Relaxed crystal structures

Sr11Os4O24 (I41/a), relaxed in r2SCAN+rVV10:
{"group": "I4_1/a", "origin": 2, "cell": {"a": 11.651, "c": 15.919}, "sites": [["Sr", "4a", 0, 0.25, 0.125], ["Sr", "8e", 0, 0.25, 0.3613], ["Sr", "16f", 0.0248, 0.0366, 0.7198], ["Sr", "16f", 0.2049, 0.0124, 0.1374], ["Os", "8c", 0, 0, 0], ["Os", "8d", 0, 0, 0.5], ["O", "16f", 0.0132, 0.4766, 0.1182], ["O", "16f", 0.075, 0.4215, 0.5846], ["O", "16f", 0.0973, 0.1265, 0.4759], ["O", "16f", 0.1047, 0.4362, 0.4212], ["O", "16f", 0.1155, 0.1129, 0.9978], ["O", "16f", 0.1215, 0.3817, 0.982]]}

Sr2Ni5O12 (C2/m), relaxed in r2SCAN+rVV10:
{"group": "C2/m", "cell": {"a": 11.191, "b": 8.474, "c": 4.782, "beta": 95.85}, "sites": [["Sr", "4i", 0.2265, 0, 0.079], ["Ni", "4g", 0, 0.3336, 0], ["Ni", "4h", 0, 0.1653, 0.5], ["Ni", "2d", 0, 0.5, 0.5], ["O", "4i", 0.0946, 0, 0.6335], ["O", "8j", 0.0889, 0.1888, 0.2003], ["O", "8j", 0.088, 0.337, 0.6892], ["O", "4i", 0.087, 0.5, 0.1922]]}

Sr2Ni5O12 (P-1), no spin, relaxed in r2SCAN+rVV10:
{"group": "P-1", "cell": {"a": 5.606, "b": 7.42, "c": 6.556, "alpha": 68.13, "beta": 64.68, "gamma": 78.94}, "sites": [["Sr", "2i", 0.8094, 0.8585, 0.4559], ["Ni", "1d", 0.5, 0, 0], ["Ni", "2i", 0.1667, 0.3344, -0.0016], ["Ni", "2i", 0.6682, 0.3312, 0.0016], ["O", "2i", 0.9861, 0.7017, 0.1748], ["O", "2i", 0.1625, 0.0783, 0.1826], ["O", "2i", 0.6143, 0.0748, 0.1861], ["O", "2i", 0.4798, 0.7337, 0.1722], ["O", "2i", 0.8156, 0.3941, 0.1733], ["O", "2i", 0.3167, 0.4035, 0.1657]]}

Sr2Ni5O12 (P-1), no spin, relaxed in r2SCAN+rVV10:
{"group": "P-1", "cell": {"a": 5.553, "b": 7.392, "c": 7.07, "alpha": 113.99, "beta": 67.68, "gamma": 79.67}, "sites": [["Sr", "2i", 0.726, 0.2193, 0.4559], ["Ni", "1d", 0.5, 0, 0], ["Ni", "2i", 0.1665, 0.329, -0.0041], ["Ni", "2i", 0.6711, 0.3289, -0.0062], ["O", "2i", 0.9487, 0.8367, 0.1939], ["O", "2i", 0.1353, 0.2004, 0.1658], ["O", "2i", 0.59, 0.2104, 0.1766], ["O", "2i", 0.4508, 0.8642, 0.182], ["O", "2i", 0.7856, 0.5173, 0.1716], ["O", "2i", 0.2895, 0.5206, 0.1698]]}

Sr2Ni5O12 (P-1), no spin, relaxed in r2SCAN+rVV10:
{"group": "P-1", "cell": {"a": 4.816, "b": 8.431, "c": 6.7, "alpha": 61.75, "beta": 74.55, "gamma": 90.24}, "sites": [["Sr", "2i", 0.8434, 0.8145, 0.4482], ["Ni", "2i", -0.0039, 0.33, 0.0106], ["Ni", "2i", 0.4948, 0.1619, 0.01], ["Ni", "1e", 0.5, 0.5, 0], ["O", "2i", 0.5405, 0.9255, 0.188], ["O", "2i", 0.1072, 0.1183, 0.1993], ["O", "2i", 0.1225, 0.7557, 0.1573], ["O", "2i", 0.598, 0.2705, 0.1823], ["O", "2i", 0.6094, 0.605, 0.1634], ["O", "2i", 0.1073, 0.4413, 0.1704]]}

Sr2Ni3O8 (C2/m), relaxed in r2SCAN+rVV10:
{"group": "C2/m", "cell": {"a": 11.464, "b": 5.771, "c": 4.94, "beta": 108.98}, "sites": [["Sr", "4i", 0.2232, 0, 0.1745], ["Ni", "2b", 0, 0.5, 0], ["Ni", "4h", 0, 0.2482, 0.5], ["O", "4i", 0.0966, 0, 0.4695], ["O", "8j", 0.0912, 0.2779, 0.8841], ["O", "4i", 0.0893, 0.5, 0.3947]]}

SrNi2O5 (P-1), no spin, relaxed in r2SCAN+rVV10:
{"group": "P-1", "cell": {"a": 4.808, "b": 7.532, "c": 6.645, "alpha": 57.13, "beta": 73.58, "gamma": 71.42}, "sites": [["Sr", "2i", 0.9425, 0.7933, 0.4498], ["Ni", "2i", 0.7979, 0.3996, 0.0063], ["Ni", "2i", 0.4016, 0.1976, 0.0016], ["O", "2i", 0.5787, 0.9154, 0.1905], ["O", "2i", 0.0348, 0.147, 0.192], ["O", "2i", 0.2625, 0.6936, 0.1737], ["O", "2i", 0.4386, 0.3209, 0.177], ["O", "2i", 0.8406, 0.5273, 0.1741]]}

SrNi2O5 (C2/c), relaxed in r2SCAN+rVV10:
{"group": "C2/c", "cell": {"a": 4.805, "b": 14.281, "c": 11.687, "beta": 109.05}, "sites": [["Sr", "8f", 0.1633, 0.8862, 0.4752], ["Ni", "4e", 0, 0.0898, 0.25], ["Ni", "4e", 0, 0.6873, 0.25], ["Ni", "4e", 0, 0.4873, 0.25], ["Ni", "4e", 0, 0.289, 0.25], ["O", "8f", 0.4642, 0.8882, 0.3452], ["O", "8f", 0.8918, 0.004, 0.3435], ["O", "8f", 0.8928, 0.773, 0.3401], ["O", "8f", 0.3982, 0.0866, 0.3377], ["O", "8f", 0.4011, 0.6892, 0.338]]}

SrNi2O5 (C2/c), relaxed in r2SCAN:
{"group": "C2/c", "cell": {"a": 4.82, "b": 14.327, "c": 11.737, "beta": 109.05}, "sites": [["Sr", "8f", 0.1626, 0.8861, 0.4745], ["Ni", "4e", 0, 0.0897, 0.25], ["Ni", "4e", 0, 0.6873, 0.25], ["Ni", "4e", 0, 0.4873, 0.25], ["Ni", "4e", 0, 0.2889, 0.25], ["O", "8f", 0.4639, 0.8881, 0.3446], ["O", "8f", 0.8912, 0.0042, 0.3432], ["O", "8f", 0.8923, 0.7729, 0.3396], ["O", "8f", 0.3982, 0.0866, 0.3373], ["O", "8f", 0.4004, 0.689, 0.3375]]}

Sr2Pt5O12 (P-1), relaxed in r2SCAN+rVV10:
{"group": "P-1", "cell": {"a": 5.336, "b": 9.31, "c": 6.647, "alpha": 60.49, "beta": 73.89, "gamma": 90.37}, "sites": [["Sr", "2i", 0.8494, 0.8344, 0.4387], ["Pt", "2i", 0.9946, 0.3302, 0.0076], ["Pt", "2i", 0.4945, 0.1626, 0.0071], ["Pt", "1e", 0.5, 0.5, 0], ["O", "2i", 0.5589, 0.9296, 0.1946], ["O", "2i", 0.1042, 0.1147, 0.2106], ["O", "2i", 0.1199, 0.7575, 0.1753], ["O", "2i", 0.5944, 0.2704, 0.1899], ["O", "2i", 0.612, 0.6055, 0.1722], ["O", "2i", 0.1078, 0.438, 0.1848]]}

Sr4Ni11O25 (P-1), relaxed in r2SCAN+rVV10:
{"group": "P-1", "cell": {"a": 4.829, "b": 7.495, "c": 26.651, "alpha": 90.73, "beta": 90.06, "gamma": 71.2}, "sites": [["Sr", "2i", 0.0132, 0.9978, 0.0935], ["Sr", "2i", 0.15, 0.4557, 0.114], ["Sr", "2i", 0.1757, 0.4496, 0.3043], ["Sr", "2i", 0.3099, 0.9036, 0.3172], ["Ni", "2i", 0.7992, 0.402, 0.0013], ["Ni", "2i", 0.402, 0.1982, 0.0003], ["Ni", "2i", 0.962, 0.8551, 0.2086], ["Ni", "2i", 0.3625, 0.0529, 0.2062], ["Ni", "2i", 0.5652, 0.6513, 0.2079], ["Ni", "2i", 0.7594, 0.2564, 0.2075], ["Ni", "2i", 0.3164, 0.895, 0.4277], ["Ni", "2i", 0.1167, 0.2963, 0.4196], ["Ni", "2i", 0.5187, 0.4918, 0.4177], ["Ni", "2i", 0.7148, 0.0958, 0.4192], ["Ni", "2i", 0.916, 0.6929, 0.4185], ["O", "2i", 0.6107, 0.002, 0.0396], ["O", "2i", 0.0679, 0.2332, 0.0398], ["O", "2i", 0.2913, 0.7735, 0.036], ["O", "2i", 0.4685, 0.4013, 0.0367], ["O", "2i", 0.8699, 0.6065, 0.0362], ["O", "2i", 0.7763, 0.456, 0.2474], ["O", "2i", 0.2296, 0.6836, 0.2473], ["O", "2i", 0.4507, 0.2293, 0.2439], ["O", "2i", 0.6324, 0.8552, 0.2441], ["O", "2i", 0.0306, 0.0607, 0.2436], ["O", "2i", 0.5519, 0.4518, 0.1681], ["O", "2i", 0.0932, 0.221, 0.1678], ["O", "2i", 0.8701, 0.6805, 0.1713], ["O", "2i", 0.6933, 0.0535, 0.1709], ["O", "2i", 0.2929, 0.8469, 0.1714], ["O", "2i", 0.9547, 0.8955, 0.4558], ["O", "2i", 0.386, 0.1146, 0.4562], ["O", "2i", 0.6017, 0.6771, 0.4546], ["O", "2i", 0.7794, 0.2982, 0.4539], ["O", "2i", 0.1839, 0.4977, 0.4531], ["O", "2i", 0.6683, 0.893, 0.3823], ["O", "2i", 0.2516, 0.6779, 0.3792], ["O", "2i", 0.0434, 0.1044, 0.3834], ["O", "2i", 0.8492, 0.4917, 0.3811], ["O", "2i", 0.4469, 0.2897, 0.3815]]}

Sr4Ni11O25 (P-1), relaxed in r2SCAN+rVV10:
{"group": "P-1", "cell": {"a": 4.833, "b": 35.251, "c": 6.69, "alpha": 61.7, "beta": 74.32, "gamma": 86.06}, "sites": [["Sr", "2i", 0.8672, 0.9562, 0.443], ["Sr", "2i", 0.7298, 0.1932, 0.4696], ["Sr", "2i", 1.0026, 0.7207, 0.4149], ["Sr", "2i", 0.0946, 0.4067, 0.5159], ["Ni", "2i", 0.4729, 0.0384, 0.0145], ["Ni", "2i", 0.9513, 0.0782, 0.02], ["Ni", "2i", 0.432, 0.1185, 0.0139], ["Ni", "2i", 0.9129, 0.1588, 1.0079], ["Ni", "2i", 0.3923, 0.199, 1.0108], ["Ni", "2i", 0.3415, 0.2763, 0.0377], ["Ni", "2i", 0.8151, 0.3155, 0.0518], ["Ni", "2i", 0.2959, 0.3558, 0.0455], ["Ni", "2i", 0.7772, 0.3966, 0.0417], ["Ni", "2i", 0.2816, 0.4415, 0.9899], ["Ni", "2i", 0.7607, 0.4795, 0.0044], ["O", "2i", 0.5498, 0.9824, 0.1862], ["O", "2i", 0.0912, 0.0281, 0.2026], ["O", "2i", 0.5612, 0.0642, 0.1899], ["O", "2i", 0.0472, 0.1047, 0.183], ["O", "2i", 0.5265, 0.1436, 0.1801], ["O", "2i", 0.0204, 0.1798, 0.1756], ["O", "2i", 0.4197, 0.2203, 0.2079], ["O", "2i", 0.9598, 0.2652, 0.2272], ["O", "2i", 0.4286, 0.3003, 0.2205], ["O", "2i", 0.9098, 0.3418, 0.2196], ["O", "2i", 0.3907, 0.3807, 0.2126], ["O", "2i", 0.8606, 0.4243, 0.1952], ["O", "2i", 0.3722, 0.468, 0.1734], ["O", "2i", 0.8627, 0.5026, 0.1745], ["O", "2i", 0.3096, 0.5493, 0.157], ["O", "2i", 0.8388, 0.5921, 0.1352], ["O", "2i", 0.3165, 0.6296, 0.1221], ["O", "2i", 0.8002, 0.6684, 0.1263], ["O", "2i", 0.2853, 0.7032, 0.1284], ["O", "2i", 0.6797, 0.7447, 0.1638], ["O", "2i", 0.227, 0.7914, 0.1761], ["O", "2i", 0.6974, 0.8271, 0.1627], ["O", "2i", 0.183, 0.8677, 0.1549], ["O", "2i", 0.6627, 0.9064, 0.1524], ["O", "2i", 0.1555, 0.9422, 0.1502]]}
